Relaxed structures: P63/mmc Mg(0001) on P21/c MoO2(10-1)

6 cells of Mg(0001) on 2 of MoO2(10-1), with [1-100] along [101]; the film is strained by +3.2% and +2.3% in the plane and −1.3% along its normal. The learned potential PET-MAD placed the film on the substrate, for up to three pairs of terminations. DFT then relaxed up to 6 Å on each side of the interface, with the rest of the substrate held and the rest of the film rigid, and the same atoms of each slab alone.

The interface (30 Mg, 20 Mo and 40 O atoms), relaxed in r2SCAN+rVV10:
90
Lattice="0 5.5687 0 -9.7303 0 0 0 0 38.4" pbc="T T F"
O -7.228 3.88 7.401
O -2.363 3.88 7.401
O -6.726 1.195 7.699
O -1.861 1.195 7.699
Mo -7.285 5.237 8.72
Mo -2.42 5.237 8.72
Mo -7.229 2.646 8.866
Mo -2.364 2.646 8.866
O -8.385 1.166 9.592
O -3.52 1.166 9.592
O -8.429 3.983 9.756
O -3.564 3.983 9.756
O -5.944 5.324 10.017
O -1.079 5.324 10.017
O -5.864 2.633 10.142
O -0.999 2.633 10.142
Mo -9.72 1.041 11.127
Mo -4.855 1.041 11.127
Mo -4.906 4.136 11.248
Mo -0.041 4.136 11.248
O -8.761 2.561 12.106
O -3.896 2.561 12.106
O -8.648 5.424 12.266
O -3.783 5.424 12.266
O -6.242 1.197 12.445
O -1.377 1.197 12.445
O -6.33 4.048 12.603
O -1.464 4.048 12.603
Mo -7.336 2.472 13.506
Mo -2.471 2.472 13.506
Mo -7.26 0.005 13.669
Mo -2.395 0.005 13.669
O -8.266 3.994 14.523
O -3.426 3.998 14.577
O -8.394 1.283 14.665
O -3.523 1.291 14.714
O -1.077 2.636 14.887
O -5.972 2.651 14.909
O -0.973 5.486 15.042
O -5.861 5.495 15.076
Mo -9.655 3.907 15.897
Mo -0.01 1.444 16.048
Mo -4.848 3.922 15.964
Mo -4.909 1.476 16.073
O -8.714 5.454 16.895
O -8.604 2.68 17.078
O -3.775 2.722 17.144
O -3.944 5.48 17.08
O -1.238 4.104 17.352
O -6.213 4.058 17.479
O -6.272 1.3 17.606
O -1.329 1.409 17.551
Mo -2.299 5.413 18.351
Mo -2.39 3.01 18.475
Mo -7.569 5.177 18.472
Mo -7.352 2.809 18.555
Mg -4.991 0.172 18.78
O -3.533 1.425 19.473
O -8.501 1.144 19.642
O -8.65 3.977 19.63
O -3.644 4.324 19.561
Mg -0.094 2.505 20.382
Mg -4.672 2.862 20.412
Mg -0.024 5.313 20.59
Mg -3.008 0.144 20.962
Mg -6.921 1.054 20.956
Mg -6.747 3.844 22.91
Mg -0.261 3.846 23.347
Mg -5.036 1.053 23.352
Mg -1.783 1.102 23.403
Mg -3.499 3.83 23.411
Mg -8.407 1.063 23.46
Mg -6.724 1.961 25.934
Mg -3.48 1.961 25.934
Mg -0.237 1.961 25.934
Mg -8.345 4.745 25.934
Mg -5.102 4.745 25.934
Mg -1.859 4.745 25.934
Mg -8.345 1.038 28.515
Mg -5.101 1.038 28.515
Mg -1.858 1.038 28.515
Mg -6.723 3.822 28.515
Mg -3.479 3.822 28.515
Mg -0.236 3.822 28.515
Mg -6.723 1.962 31.098
Mg -3.479 1.962 31.098
Mg -0.236 1.962 31.098
Mg -8.344 4.746 31.098
Mg -5.101 4.746 31.098
Mg -1.857 4.746 31.098

The slab of P21/c MoO2(10-1) alone (20 Mo and 40 O atoms), relaxed in r2SCAN+rVV10:
60
Lattice="0 5.5687 0 -9.7303 0 0 0 0 25.6" pbc="T T F"
O -7.228 3.88 6.617
O -2.363 3.88 6.617
O -6.726 1.195 6.916
O -1.861 1.195 6.916
Mo -7.285 5.237 7.936
Mo -2.42 5.237 7.936
Mo -7.229 2.646 8.082
Mo -2.364 2.646 8.082
O -8.385 1.166 8.809
O -3.52 1.166 8.809
O -8.429 3.983 8.972
O -3.564 3.983 8.972
O -5.944 5.324 9.233
O -1.079 5.324 9.233
O -5.864 2.633 9.358
O -0.999 2.633 9.358
Mo -9.72 1.041 10.343
Mo -4.855 1.041 10.343
Mo -4.906 4.136 10.464
Mo -0.041 4.136 10.464
O -8.761 2.561 11.322
O -3.896 2.561 11.322
O -8.648 5.424 11.482
O -3.783 5.424 11.482
O -6.242 1.197 11.661
O -1.377 1.197 11.661
O -6.33 4.048 11.819
O -1.464 4.048 11.819
Mo -7.336 2.472 12.722
Mo -2.471 2.472 12.722
Mo -7.26 0.005 12.885
Mo -2.395 0.005 12.885
O -8.282 3.996 13.755
O -3.417 3.996 13.755
O -8.383 1.287 13.915
O -3.518 1.287 13.915
O -5.955 2.622 14.108
O -1.09 2.622 14.108
O -5.845 5.496 14.286
O -0.98 5.496 14.286
Mo -9.704 3.908 15.152
Mo -4.839 3.908 15.152
Mo -4.867 1.456 15.27
Mo -0.002 1.456 15.27
O -8.752 5.423 16.219
O -3.887 5.423 16.219
O -8.609 2.748 16.326
O -3.743 2.748 16.326
O -6.196 4.08 16.598
O -1.331 4.08 16.599
O -6.235 1.343 16.807
O -1.37 1.343 16.807
Mo -7.385 5.448 17.512
Mo -2.519 5.448 17.512
Mo -7.306 2.839 17.739
Mo -2.441 2.839 17.739
O -8.111 1.32 18.534
O -3.246 1.32 18.534
O -7.14 4.233 18.969
O -2.275 4.234 18.969

The strained slab of P63/mmc Mg(0001) alone (30 Mg atoms), relaxed in r2SCAN+rVV10:
30
Lattice="0 5.5687 0 -9.7303 0 0 0 0 24" pbc="T T F"
Mg -6.849 2.084 6.851
Mg -3.606 2.083 6.854
Mg -0.362 2.084 6.853
Mg -8.473 4.868 6.855
Mg -5.231 4.869 6.851
Mg -1.986 4.868 6.851
Mg -8.469 1.169 9.428
Mg -5.23 1.166 9.428
Mg -1.984 1.168 9.428
Mg -6.851 3.948 9.428
Mg -3.608 3.952 9.428
Mg -0.364 3.955 9.427
Mg -6.849 2.083 11.985
Mg -3.606 2.083 11.985
Mg -0.362 2.083 11.985
Mg -8.471 4.867 11.985
Mg -5.227 4.867 11.985
Mg -1.984 4.867 11.985
Mg -8.47 1.16 14.566
Mg -5.226 1.16 14.566
Mg -1.983 1.16 14.566
Mg -6.848 3.945 14.566
Mg -3.605 3.945 14.566
Mg -0.361 3.945 14.566
Mg -6.848 2.084 17.149
Mg -3.604 2.084 17.149
Mg -0.361 2.084 17.149
Mg -8.47 4.869 17.149
Mg -5.226 4.869 17.149
Mg -1.983 4.869 17.149
